Relaxed point defects in Bi2SO6 (C2/c)

Each is one defect in a periodic cell, named by the atoms that it adds and removes. Nearby atoms may have rearranged, and its site needn't be the most stable one. Unless it was free, the lattice is the bulk crystal's, which may come from another functional.

Fe in place of one Bi atom (Bi19FeO60S10, charge +1, atomic moments summing to 3.8 μB), relaxed in HSE06:
90
Lattice="-7.1134 6.3441 -0.0116 -4.7527 -6.3441 -7.8548 -2.3607 -8.4588 7.8432" pbc="T T T"
O -5.267 -5.259 -7.109
O -8.435 -1.676 -6.804
O -6.571 -3.551 -6.094
S -5.395 -4.426 -5.917
O -11.364 -1.629 -5.579
O -8.983 0.179 -5.104
O -9.179 -4.113 -4.888
O -5.795 -9.587 -4.755
Bi -8.159 -6.372 -4.669
O -5.617 -5.287 -4.747
Bi -8.095 -2.206 -4.553
Bi -3.843 -6.293 -3.279
Bi -10.91 -4.165 -3.316
O -6.283 -3.146 -3.159
Bi -3.758 -2.056 -3.217
O -6.104 -7.39 -3.096
O -6.298 1.062 -3.126
O -9.878 -6.397 -2.985
O -9.838 -2.249 -2.952
O -9.796 1.976 -3.037
O -7.733 -8.931 -2.28
O -7.672 -4.854 -2.269
O -7.73 3.516 -2.305
O -7.711 -0.582 -2.156
S -6.613 -12.496 -2.019
S -6.475 -8.255 -1.97
S -6.486 -4.038 -2.011
S -6.493 0.196 -1.96
O -12.494 -6.881 -1.826
O -5.278 -4.856 -1.821
O -5.304 -0.643 -1.765
O -5.386 -9.194 -1.692
O -3.397 -6.582 -1.055
O -10.357 -4.326 -1.011
O -3.22 -2.262 -0.989
O -6.873 -11.626 -0.861
O -10.272 -8.435 -0.751
O -6.68 -7.402 -0.784
Bi -9.241 -6.237 -0.777
O -6.691 -3.23 -0.812
O -6.634 1.048 -0.763
Bi -9.275 -10.583 -0.708
Bi -9.398 -2.121 -0.713
Bi -2.208 -4.154 -0.627
Bi -2.104 0.082 -0.64
Bi -4.973 -6.471 0.633
Bi -12.088 -4.343 0.627
Bi -4.983 2.046 0.635
Bi -4.956 -2.197 0.652
O -7.268 -9.569 0.808
O -7.378 -5.307 0.828
O -7.373 -1.083 0.812
O -7.636 3.162 0.76
O -4.001 -8.478 0.898
O -10.894 -6.448 0.882
O -3.862 -4.123 0.929
Fe -10.864 -8.323 0.987
O -3.953 0.159 0.989
O -8.818 -7.922 1.589
O -8.875 -3.689 1.724
O -1.873 -1.469 1.713
O -8.938 0.469 1.704
S -7.622 -8.71 1.943
S -7.663 -0.21 1.941
S -7.653 -4.447 1.98
S -0.712 -2.344 1.978
O -6.535 -12.113 2.14
O -6.504 -7.824 2.248
O -6.494 -3.577 2.233
O -6.557 0.729 2.164
O -4.424 -10.512 2.918
O -4.565 -1.907 2.94
O -4.455 -6.252 2.995
O -7.921 -9.537 3.108
O -7.839 -5.292 3.172
O -7.792 -1.038 3.162
Bi -3.409 -8.538 3.265
Bi -3.405 -4.311 3.261
Bi -10.471 -6.25 3.413
Bi -6.17 -1.984 4.527
Bi -6.096 -6.275 4.582
O -1.732 -5.298 4.642
O -8.759 -3.168 4.668
O -5.017 -8.614 4.843
O -5.046 -4.355 4.939
O -3.032 -7.02 5.633
S -8.987 -3.997 5.867
O -7.761 -4.719 6.191
O -5.583 -6.34 6.956
O -9.407 -3.162 6.973

Fe in place of one Bi atom (Bi19FeO60S10, atomic moments summing to 4.8 μB), relaxed in HSE06:
90
Lattice="-7.1134 6.3441 -0.0116 -4.7527 -6.3441 -7.8548 -2.3607 -8.4588 7.8432" pbc="T T T"
O -8.74 -1.973 -6.918
Fe -10.021 -0.594 -6.731
O -6.277 -4.184 -6.552
S -5.011 -4.575 -5.961
O -11.25 -1.67 -5.564
O -9.324 0.074 -5.022
O -9.133 -4.151 -4.931
O -5.756 -9.531 -4.753
O -5.298 -5.317 -4.72
Bi -8.13 -6.357 -4.619
Bi -8.179 -2.194 -4.511
Bi -3.755 -2.067 -3.287
Bi -3.788 -6.223 -3.18
Bi -10.835 -4.237 -3.226
O -6.388 -3.207 -3.231
O -6.29 -7.371 -3.135
O -9.804 -6.348 -3.07
O -6.309 1.086 -3.138
O -9.718 -2.326 -2.954
O -2.759 -4.301 -2.948
O -7.729 -4.911 -2.263
O -7.793 -0.565 -2.277
O -7.687 -9.085 -2.248
S -6.517 -12.453 -1.986
S -6.521 -8.236 -1.971
S -6.583 -4.043 -2.029
S -6.577 0.214 -1.994
O -7.694 3.937 -1.985
O -12.33 -6.769 -1.884
O -5.349 -4.802 -1.781
O -5.313 -9.025 -1.709
O -5.424 -0.644 -1.737
O -10.265 -8.466 -1.111
O -10.383 -4.318 -1.008
O -6.831 -3.176 -0.88
O -3.256 -2.144 -0.936
O -10.376 -0.092 -0.89
O -6.73 -11.636 -0.791
O -6.79 -7.398 -0.799
O -6.813 1.053 -0.81
Bi -9.382 -10.364 -0.708
Bi -2.25 0.025 -0.692
Bi -9.352 -6.326 -0.604
Bi -2.241 -4.157 -0.63
Bi -9.307 -2.067 -0.623
Bi -4.975 2.006 0.607
Bi -4.942 -10.571 0.659
Bi -4.928 -6.384 0.714
Bi -4.953 -2.145 0.678
O -7.602 -9.502 0.763
O -7.568 -5.281 0.785
O -7.518 -1.06 0.766
O -7.54 3.167 0.77
O -3.899 -4.111 0.913
O -3.939 0.058 0.904
O -6.64 -13.912 0.956
O -3.873 -8.328 1.03
O -10.887 -6.027 1
O -8.92 0.657 1.643
O -8.952 -7.799 1.716
O -8.896 -3.504 1.665
O -1.71 -1.385 1.68
S -7.777 -8.655 1.95
S -7.749 -0.175 1.918
S -7.782 -4.417 1.952
S -7.78 3.988 1.953
O -6.513 -11.895 2.213
O -6.564 -7.874 2.184
O -6.542 -3.698 2.247
O -6.544 0.623 2.157
O -4.408 -1.952 2.902
O -4.431 -10.437 3.019
O -4.389 -6.298 2.97
O -8.01 -9.513 3.112
Bi -10.527 -6.425 3.124
O -8.14 -5.252 3.105
O -8.004 -1.002 3.1
Bi -3.373 -8.482 3.302
Bi -3.431 -4.282 3.319
Bi -6.184 -6.301 4.615
Bi -6.157 -1.947 4.609
O -1.72 -5.224 4.69
O -5.098 -8.549 4.918
O -5.078 -4.378 4.906
O -8.451 -3.078 4.883
O -2.878 -7.041 5.696
S -8.727 -3.949 6.026
O -7.683 -4.976 6.134
O -5.737 -6.586 6.808
O -8.679 -3.145 7.259

Fe in place of one Bi atom (Bi19FeO60S10, charge -1, atomic moments summing to 3.9 μB), relaxed in HSE06:
90
Lattice="-7.1134 6.3441 -0.0116 -4.7527 -6.3441 -7.8548 -2.3607 -8.4588 7.8432" pbc="T T T"
O -8.675 -2.083 -6.919
Fe -9.996 -0.562 -6.887
O -6.282 -4.134 -6.513
S -5.01 -4.571 -5.962
O -11.259 -1.666 -5.526
O -9.159 -4.134 -4.927
O -9.242 0.06 -4.878
O -5.773 -9.546 -4.745
O -5.288 -5.315 -4.72
Bi -8.133 -6.353 -4.614
Bi -8.193 -2.139 -4.545
Bi -3.739 -2.063 -3.28
Bi -3.746 -6.256 -3.232
Bi -10.843 -4.217 -3.232
O -6.343 -3.2 -3.207
O -6.307 -7.36 -3.147
O -6.342 1.061 -3.146
O -9.812 -6.367 -3.048
O -9.737 -2.308 -2.953
O -2.759 -4.293 -2.945
O -7.689 -9.081 -2.258
O -7.725 -4.878 -2.251
O -7.778 -0.611 -2.25
O -7.719 3.782 -2.135
S -6.522 -12.455 -1.982
S -6.524 -8.233 -1.988
S -6.563 -4.029 -2.011
S -6.591 0.212 -1.977
O -12.354 -6.808 -1.87
O -5.31 -9.019 -1.741
O -5.35 -4.808 -1.736
O -5.41 -0.603 -1.706
O -10.294 -8.498 -1.081
O -10.379 -4.332 -1.011
O -6.815 -3.153 -0.862
O -3.239 -2.128 -0.92
O -10.338 -0.085 -0.885
O -6.726 -11.639 -0.788
O -6.779 -7.405 -0.806
O -6.856 1.07 -0.82
Bi -9.389 -10.411 -0.68
Bi -2.235 0.056 -0.663
Bi -9.368 -6.328 -0.602
Bi -2.216 -4.142 -0.636
Bi -9.294 -2.057 -0.631
Bi -4.95 2.078 0.644
Bi -4.933 -10.578 0.689
Bi -4.906 -6.38 0.682
Bi -4.942 -2.131 0.678
O -7.604 -9.508 0.771
O -7.551 -5.28 0.772
O -7.519 -1.054 0.779
O -7.542 3.184 0.786
O -6.687 -13.907 0.933
O -3.893 -4.099 0.926
O -3.924 0.089 0.926
O -3.861 -8.324 1.008
O -10.886 -6.036 1.013
O -8.946 -7.809 1.735
O -8.899 -3.546 1.697
O -1.72 -1.383 1.71
O -8.925 0.655 1.663
S -7.752 -4.425 1.948
S -7.752 -0.176 1.937
S -7.766 -8.662 1.958
S -7.77 4.002 1.982
O -6.483 -11.91 2.216
O -6.555 -7.879 2.182
O -6.527 -3.668 2.21
O -6.551 0.619 2.184
O -4.413 -1.948 2.916
O -4.471 -10.379 2.996
O -4.409 -6.273 2.96
O -7.993 -9.52 3.121
O -8.038 -5.279 3.105
O -8.009 -1.014 3.109
Bi -10.517 -6.473 3.165
Bi -3.382 -8.469 3.305
Bi -3.426 -4.265 3.309
Bi -6.181 -6.277 4.613
Bi -6.155 -1.968 4.634
O -1.699 -5.228 4.696
O -8.545 -3.125 4.774
O -5.106 -4.363 4.885
O -5.074 -8.556 4.953
O -2.901 -7.019 5.687
S -8.809 -3.99 5.93
O -7.696 -4.943 6.091
O -5.71 -6.531 6.828
O -8.874 -3.176 7.135

Fe in place of one Bi atom (Bi19FeO60S10, charge -2, atomic moments summing to 3 μB), loosely relaxed in HSE06:
90
Lattice="-7.1134 6.3441 -0.0116 -4.7527 -6.3441 -7.8548 -2.3607 -8.4588 7.8432" pbc="T T T"
O -8.692 -2.233 -7.295
O -5.147 -5.247 -7.06
Fe -9.354 -0.837 -6.253
O -6.558 -3.632 -6.05
S -5.325 -4.409 -5.884
O -11.288 -1.503 -5.56
O -9.237 -4.165 -4.963
O -9.412 0.42 -4.857
O -5.644 -9.529 -4.747
O -5.49 -5.28 -4.699
Bi -8.143 -6.338 -4.634
Bi -8.085 -2.363 -4.39
Bi -3.799 -6.206 -3.271
Bi -10.903 -4.211 -3.269
O -6.295 -7.35 -3.164
Bi -3.728 -2.035 -3.231
O -6.321 1.051 -3.176
O -9.805 -6.373 -3.044
O -5.872 -3.206 -2.963
O -9.839 -2.267 -2.958
O -2.84 -4.238 -2.855
O -7.634 -9.132 -2.344
O -7.631 -4.669 -2.291
O -7.711 -0.684 -2.301
O -7.81 3.636 -2.245
S -6.466 -12.474 -2.015
S -6.519 -8.246 -2.026
S -6.578 0.208 -2.014
O -12.345 -6.892 -1.865
S -6.386 -4.035 -1.876
O -5.292 -9.002 -1.751
O -5.361 -0.545 -1.685
O -5.352 -5.018 -1.535
O -10.124 -8.488 -1.161
O -10.413 -4.341 -1.036
O -3.276 -2.168 -0.949
O -10.287 -0.088 -0.899
O -6.923 1.055 -0.872
O -6.657 -11.641 -0.83
Bi -9.309 -10.478 -0.777
O -6.83 -7.443 -0.842
Bi -2.211 -4.164 -0.67
O -6.644 -3.173 -0.721
Bi -9.321 -2.079 -0.679
Bi -9.353 -6.358 -0.612
Bi -2.111 0.064 -0.639
Bi -4.905 2.09 0.544
Bi -12.019 -4.234 0.619
Bi -4.907 -6.396 0.651
Bi -4.906 -2.107 0.673
O -7.561 -9.527 0.774
O -7.447 -5.305 0.764
O -7.546 -1.066 0.754
O -7.372 3.169 0.801
O -3.868 -8.38 0.914
O -3.919 -4.096 0.945
O -10.839 -6.019 1.001
O -3.803 0.113 0.957
O -8.858 -3.597 1.642
O -1.754 -1.516 1.64
O -8.948 -7.835 1.701
O -8.923 0.647 1.676
S -7.693 -4.438 1.924
S -7.762 -0.212 1.929
S -7.694 4.015 1.949
S -7.769 -8.682 1.951
O -6.523 -12.011 2.183
O -6.562 -7.882 2.189
O -6.498 -3.645 2.208
O -6.549 0.551 2.193
O -4.419 -6.244 2.931
O -4.384 -10.457 2.962
O -4.392 -1.969 2.969
O -8.002 -9.529 3.119
O -7.981 -5.293 3.08
O -8.038 -1.071 3.084
Bi -10.503 -6.271 3.177
Bi -3.398 -4.26 3.248
Bi -10.451 -2.16 3.274
Bi -6.111 -6.338 4.563
Bi -6.103 -1.985 4.622
O -1.586 -5.252 4.666
O -8.724 -3.18 4.667
O -5.079 -4.375 4.841
O -4.991 -8.504 4.867
O -2.889 -6.978 5.632
S -8.955 -4.022 5.861
O -7.791 -4.891 6.044
O -5.602 -6.516 6.792
O -9.155 -3.174 7.013

Fe in place of one Bi atom (Bi19FeO60S10, charge -3, atomic moments summing to 3.8 μB), loosely relaxed in HSE06:
90
Lattice="-7.1134 6.3441 -0.0116 -4.7527 -6.3441 -7.8548 -2.3607 -8.4588 7.8432" pbc="T T T"
O -8.767 -2.211 -7.439
O -5.191 -5.21 -7.113
Fe -9.308 -0.867 -6.222
O -6.613 -3.616 -6.084
S -5.38 -4.397 -5.918
O -11.311 -1.466 -5.554
O -9.294 -4.193 -5.002
O -9.513 0.54 -4.947
O -5.646 -9.523 -4.753
O -5.559 -5.303 -4.764
Bi -8.158 -6.273 -4.637
Bi -8.052 -2.391 -4.295
Bi -3.798 -6.217 -3.328
Bi -10.933 -4.169 -3.294
Bi -3.717 -2.075 -3.22
O -6.288 1.078 -3.162
O -6.247 -7.356 -3.14
O -9.812 -6.342 -3.025
O -9.988 -2.148 -2.959
O -5.717 -3.352 -2.892
O -2.812 -4.235 -2.829
O -7.637 -9.114 -2.362
O -7.746 -0.614 -2.329
O -7.53 -4.79 -2.191
O -7.85 3.668 -2.236
S -6.465 -12.471 -2.031
S -6.51 -8.258 -2.019
S -6.591 0.239 -2.013
O -12.35 -6.892 -1.87
S -6.309 -4.108 -1.801
O -5.312 -9.055 -1.731
O -5.404 -0.547 -1.664
O -5.286 -5.077 -1.384
O -10.086 -8.454 -1.178
O -10.393 -4.329 -1.067
O -6.666 -11.632 -0.855
O -3.309 -2.178 -0.941
O -10.258 -0.082 -0.872
O -6.949 1.085 -0.873
Bi -9.327 -10.473 -0.775
O -6.815 -7.47 -0.823
Bi -9.316 -2.083 -0.755
Bi -2.224 -4.182 -0.672
O -6.604 -3.183 -0.704
Bi -9.32 -6.338 -0.647
Bi -2.113 0.056 -0.638
Bi -4.913 2.119 0.539
Bi -12.005 -4.223 0.597
Bi -4.887 -6.411 0.652
Bi -4.91 -2.095 0.685
O -7.572 -1.064 0.74
O -7.566 -9.542 0.813
O -7.367 -5.312 0.798
O -7.332 3.177 0.809
O -10.96 -2.082 0.867
O -10.806 -5.997 0.97
O -3.932 -4.088 0.982
O -3.789 0.121 0.966
O -8.832 -3.633 1.639
O -1.764 -1.538 1.616
O -8.923 -7.824 1.732
O -8.937 0.651 1.679
S -7.648 -4.435 1.94
S -7.788 -0.227 1.924
S -7.69 4.025 1.943
S -7.769 -8.7 1.99
O -6.586 -12.003 2.173
O -6.546 -7.92 2.234
O -6.48 -3.6 2.223
O -6.572 0.521 2.209
O -11.5 -4.141 2.928
O -4.403 -6.246 2.954
O -4.39 -1.941 2.994
Bi -10.511 -6.267 3.142
O -7.915 -5.281 3.105
O -8.08 -1.095 3.068
O -8.017 -9.543 3.159
Bi -3.41 -4.249 3.254
Bi -10.458 -2.183 3.281
Bi -6.1 -6.348 4.555
O -1.568 -5.252 4.646
O -8.754 -3.175 4.648
Bi -6.08 -1.975 4.622
O -5.097 -4.359 4.847
O -4.983 -8.522 4.869
O -2.887 -6.972 5.603
S -8.975 -4.016 5.849
O -7.829 -4.906 5.997
O -5.58 -6.525 6.784
O -9.14 -3.162 6.999
